Relaxed structures from a DFT study of Si substituting for Cu at the (211) twin boundary in θ-CuAl2

They can include metastable forms and reference structures, such as a clean host or a free molecule. Learned potentials proposed many of the starting structures, and made any amorphous part.

A bicrystal and its third vector (Al96Cu47Si), relaxed in r2SCAN:
144
Lattice="6.8402 -4.8015 0.0004 1.689 9.603 -0.0056 -0.0087 -0.0147 28.1449" pbc="T T T"
Cu 1.469 2.078 0.714
Cu 2.313 6.879 0.715
Al 4.462 -0.745 1.026
Al 5.309 4.055 1.02
Al 5.98 -3.617 1.322
Al 6.823 1.186 1.315
Al 1.543 -0.37 1.497
Al 2.385 4.434 1.494
Al 3.809 1.884 1.702
Al 4.651 6.685 1.703
Cu 6.79 -1.253 1.828
Cu 7.638 3.55 1.823
Cu 5.328 0.294 3.062
Cu 6.172 5.097 3.06
Al 1.462 2.051 3.262
Al 2.306 6.853 3.263
Al 5.314 -2.188 3.718
Al 3.002 -0.575 3.687
Al 6.156 2.614 3.707
Al 3.848 4.226 3.682
Al 7.636 -0.093 4.019
Al 8.48 4.708 4.014
Cu 3.805 1.754 4.242
Cu 4.651 6.557 4.242
Cu 2.288 3.206 5.409
Cu 3.132 8.008 5.41
Al 5.296 0.216 5.615
Al 6.139 5.02 5.614
Al 7.636 2.359 5.94
Al 6.793 -2.442 5.952
Al 2.3 0.742 6.057
Al 3.15 5.542 6.055
Al 3.793 -1.899 6.369
Al 4.641 2.903 6.359
Cu 7.639 -0.113 6.575
Cu 8.476 4.683 6.571
Cu 5.282 -3.448 7.75
Cu 6.131 1.357 7.735
Al 2.284 3.143 7.968
Al 3.121 7.936 7.964
Al 3.78 0.495 8.292
Al 4.619 5.296 8.299
Al 6.118 -1.119 8.356
Al 6.964 3.678 8.364
Al 0.792 1.013 8.696
Al 1.629 5.806 8.719
Cu 3.773 -1.974 8.924
Cu 4.626 2.831 8.913
Cu 2.274 -0.534 10.119
Cu 3.135 4.278 10.127
Al 5.264 -3.502 10.281
Al 6.129 1.318 10.282
Al 0.783 3.41 10.551
Al 1.623 8.199 10.574
Al 3.13 1.801 10.71
Al 4.005 6.594 10.762
Al 4.616 -0.775 11.035
Al 5.464 3.983 11.062
Cu 0.774 0.934 11.239
Cu 1.618 5.715 11.281
Cu 6.077 -2.322 12.31
Cu 6.965 2.458 12.4
Al 2.262 -0.602 12.693
Al 3.092 4.113 12.714
Al 4.65 1.677 12.94
Al 7.791 4.798 12.936
Al 6.972 -0.114 12.988
Al 5.533 6.515 13.06
Al 1.489 1.988 13.341
Al 2.472 6.785 13.291
Cu 4.595 -0.715 13.613
Cu 5.45 4.05 13.649
Cu 6.219 -2.108 14.769
Si 7.037 2.643 14.765
Al 3.229 0.752 15.07
Al 4.074 5.536 15.108
Al 2.6 8.441 15.337
Al 1.689 3.629 15.394
Al 6.112 0.285 15.581
Al 7.028 5.183 15.563
Al 3.887 -1.882 15.774
Al 4.664 2.894 15.808
Cu 0.907 1.254 15.899
Cu 1.716 6.092 15.902
Cu 2.372 -0.292 17.133
Cu 3.187 4.52 17.147
Al 6.233 -2.065 17.347
Al 7.086 2.778 17.446
Al 5.53 5.364 17.738
Al 4.685 0.571 17.771
Al 2.359 2.193 17.795
Al 3.202 7.002 17.781
Al 0.071 0.101 18.093
Al 0.877 4.895 18.097
Cu 3.877 -1.77 18.314
Cu 4.721 3.041 18.32
Cu 5.393 -3.223 19.488
Cu 6.223 1.579 19.519
Al 2.387 -0.233 19.698
Al 3.225 4.58 19.699
Al 0.892 2.432 20.027
Al 1.738 7.229 20.03
Al 5.379 -0.762 20.141
Al 6.219 4.055 20.14
Al 3.878 1.885 20.448
Al 4.733 6.69 20.441
Cu 0.047 0.106 20.656
Cu 0.887 4.905 20.663
Cu 2.397 3.434 21.826
Cu 3.241 8.236 21.822
Al 5.398 -3.148 22.053
Al 6.246 1.654 22.065
Al 3.903 -0.51 22.388
Al 1.565 1.11 22.441
Al 4.746 4.289 22.384
Al 2.408 5.909 22.441
Al 6.891 -1.021 22.804
Al 7.737 3.787 22.796
Cu 3.903 1.956 22.998
Cu 4.748 6.759 22.99
Cu 5.393 0.515 24.203
Cu 6.239 5.319 24.2
Al 2.404 3.478 24.363
Al 3.252 8.282 24.36
Al 6.892 -3.41 24.648
Al 7.733 1.393 24.645
Al 4.521 -1.811 24.849
Al 5.365 2.992 24.847
Al 3.064 0.79 25.128
Al 3.911 5.592 25.126
Cu 7.745 3.875 25.35
Cu 6.9 -0.927 25.359
Cu 1.58 2.323 26.413
Cu 2.427 7.125 26.41
Al 5.425 0.655 26.792
Al 6.268 5.452 26.791
Al 2.977 -1.74 27.123
Al 0.706 0.065 27.067
Al 3.82 3.06 27.12
Al 1.546 4.869 27.072
Al 6.168 -1.997 27.433
Al 7.018 2.805 27.427
Cu 3.081 0.687 27.69
Cu 3.925 5.488 27.689

A bicrystal and its third vector (Al48Cu23Si), relaxed in r2SCAN:
72
Lattice="7.6847 0 -0.0048 0.8445 4.8015 -0.0041 -0.0175 -0.021 28.1947" pbc="T T T"
Cu 1.464 2.066 0.717
Al 5.306 4.046 1.021
Al 6.824 1.17 1.323
Al 2.378 4.419 1.493
Al 3.801 1.874 1.707
Cu 7.63 3.534 1.833
Cu 5.32 0.281 3.068
Al 1.453 2.036 3.269
Al 6.154 2.6 3.72
Al 3.839 4.212 3.688
Al 8.474 4.698 4.022
Cu 3.799 1.74 4.249
Cu 2.282 3.193 5.418
Al 5.287 0.202 5.627
Al 7.629 2.344 5.958
Al 2.296 0.729 6.07
Al 4.631 2.888 6.378
Cu 8.471 4.673 6.581
Cu 6.119 1.343 7.758
Al 2.274 3.129 7.98
Al 3.765 0.486 8.305
Al 6.959 3.671 8.375
Al 0.785 1.004 8.717
Cu 4.619 2.82 8.943
Cu 3.119 4.27 10.138
Al 6.117 1.3 10.302
Al 0.767 3.405 10.582
Al 3.119 1.794 10.729
Al 5.459 4 11.072
Cu 0.764 0.927 11.273
Cu 6.942 2.464 12.401
Al 3.095 4.176 12.716
Al 4.628 1.662 12.981
Al 7.781 4.756 12.959
Al 1.599 1.995 13.31
Cu 5.438 4.035 13.67
Si 7.04 2.607 14.764
Al 3.223 0.731 15.119
Al 1.723 3.651 15.377
Al 6.142 0.291 15.615
Al 4.669 2.884 15.834
Cu 0.869 1.288 15.944
Cu 3.191 4.518 17.176
Al 7.079 2.758 17.483
Al 4.674 0.553 17.786
Al 2.332 2.202 17.827
Al 0.038 0.092 18.132
Cu 4.703 3.022 18.349
Cu 6.205 1.555 19.55
Al 3.209 4.56 19.741
Al 0.876 2.411 20.075
Al 6.203 4.026 20.179
Al 3.86 1.867 20.49
Cu 0.024 0.086 20.708
Cu 2.376 3.412 21.871
Al 6.222 1.634 22.106
Al 4.726 4.267 22.423
Al 1.544 1.086 22.485
Al 7.715 3.763 22.843
Cu 3.881 1.934 23.044
Cu 5.374 0.494 24.249
Al 2.388 3.459 24.411
Al 7.718 1.373 24.687
Al 5.351 2.967 24.886
Al 3.044 0.765 25.178
Cu 7.724 3.854 25.4
Cu 1.563 2.303 26.461
Al 5.407 0.633 26.84
Al 0.689 0.046 27.114
Al 3.804 3.043 27.162
Al 7.001 2.782 27.481
Cu 3.064 0.668 27.74
